Relaxed structures: Fm-3m LiH(100) on R-3m CdCN2(01-12)

7 cells of LiH(100) on 3 of CdCN2(01-12), with [01-3] along [20-2-1]; the film is strained by +4.9% and −4.5% in the plane and −0.2% along its normal. The learned potential PET-MAD placed the film on the substrate, for up to three pairs of terminations. DFT then relaxed up to 6 Å on each side of the interface, with the rest of the substrate held and the rest of the film rigid, and the same atoms of each slab alone.

The strained slab of Fm-3m LiH(100) alone (63 H and 63 Li atoms), relaxed in r2SCAN+rVV10:
126
Lattice="3.5329 5.2726 0 -7.0657 5.2726 0 0 0 30.24" pbc="T T F"
Li 0.978 2.042 7.219
H -1.041 2.419 7.169
Li -3.06 2.796 7.219
H 1.482 3.925 7.169
Li -0.536 4.302 7.219
H -2.555 4.678 7.169
Li -4.574 5.055 7.219
H -6.593 5.432 7.169
Li 1.987 5.808 7.219
H -0.032 6.185 7.169
Li -2.05 6.562 7.219
H -4.069 6.938 7.169
H -1.546 8.445 7.169
Li -3.564 8.821 7.219
H 0.978 2.043 9.16
Li -1.043 2.419 9.155
H -3.06 2.796 9.16
Li 1.481 3.926 9.155
H -0.536 4.302 9.16
Li -2.557 4.679 9.155
H -4.574 5.056 9.16
Li -6.594 5.432 9.155
H 1.987 5.809 9.16
Li -0.033 6.186 9.155
H -2.05 6.562 9.16
Li -4.071 6.939 9.155
Li -1.547 8.445 9.155
H -3.564 8.822 9.16
Li 0.975 2.043 11.137
H -1.042 2.419 11.139
Li -3.062 2.796 11.137
H 1.482 3.926 11.139
Li -0.539 4.303 11.137
H -2.556 4.679 11.139
Li -4.576 5.056 11.137
H -6.593 5.432 11.139
Li 1.985 5.809 11.137
H -0.032 6.186 11.139
Li -2.053 6.562 11.137
H -4.07 6.939 11.139
H -1.546 8.445 11.139
Li -3.567 8.822 11.137
H 0.975 2.043 13.113
Li -1.043 2.42 13.113
H -3.062 2.796 13.113
Li 1.48 3.926 13.113
H -0.539 4.303 13.113
Li -2.557 4.679 13.113
H -4.576 5.056 13.113
Li -6.595 5.433 13.113
H 1.985 5.809 13.113
Li -0.034 6.186 13.113
H -2.053 6.562 13.113
Li -4.072 6.939 13.113
Li -1.548 8.445 13.113
H -3.567 8.822 13.113
Li 0.975 2.043 15.104
H -1.043 2.42 15.104
Li -3.062 2.796 15.104
H 1.48 3.926 15.104
Li -0.539 4.303 15.104
H -2.557 4.679 15.104
Li -4.576 5.056 15.104
H -6.595 5.433 15.104
Li 1.985 5.809 15.104
H -0.034 6.186 15.104
Li -2.053 6.562 15.104
H -4.072 6.939 15.104
H -1.548 8.445 15.104
Li -3.567 8.822 15.104
H 0.975 2.043 17.094
Li -1.043 2.42 17.094
H -3.062 2.796 17.094
Li 1.48 3.926 17.094
H -0.539 4.303 17.094
Li -2.557 4.679 17.094
H -4.576 5.056 17.094
Li -6.595 5.433 17.094
H 1.985 5.809 17.094
Li -0.034 6.186 17.094
H -2.053 6.562 17.094
Li -4.072 6.939 17.094
Li -1.548 8.445 17.094
H -3.567 8.822 17.094
Li 0.975 2.043 19.085
H -1.043 2.42 19.085
Li -3.062 2.796 19.085
H 1.48 3.926 19.085
Li -0.539 4.303 19.085
H -2.557 4.679 19.085
Li -4.576 5.056 19.085
H -6.595 5.433 19.085
Li 1.985 5.809 19.085
H -0.034 6.186 19.085
Li -2.053 6.562 19.085
H -4.072 6.939 19.085
H -1.548 8.445 19.085
Li -3.567 8.822 19.085
H 0.978 2.044 21.056
Li -1.042 2.418 21.059
H -3.059 2.797 21.056
Li 1.482 3.925 21.059
H -0.536 4.303 21.056
Li -2.556 4.678 21.059
H -4.574 5.056 21.056
Li -6.593 5.431 21.059
H 1.987 5.81 21.056
Li -0.032 6.185 21.059
H -2.05 6.563 21.056
Li -4.07 6.938 21.059
Li -1.546 8.444 21.059
H -3.564 8.823 21.056
Li 0.978 2.042 22.974
H -1.04 2.418 23.038
Li -3.06 2.795 22.974
H 1.483 3.925 23.038
Li -0.537 4.302 22.974
H -2.554 4.678 23.038
Li -4.574 5.055 22.974
H -6.592 5.431 23.038
Li 1.987 5.808 22.974
H -0.031 6.185 23.038
Li -2.051 6.561 22.974
H -4.068 6.938 23.038
H -1.545 8.444 23.038
Li -3.565 8.821 22.974
